Relaxed crystal structures

ZrTa2N (Cmmm), relaxed in r2SCAN:
{"group": "Cmmm", "cell": {"a": 4.845, "b": 8.596, "c": 3.035}, "sites": [["Zr", "2a", 0, 0, 0], ["Ta", "4j", 0, 0.3272, 0.5], ["N", "2b", 0.5, 0, 0]]}
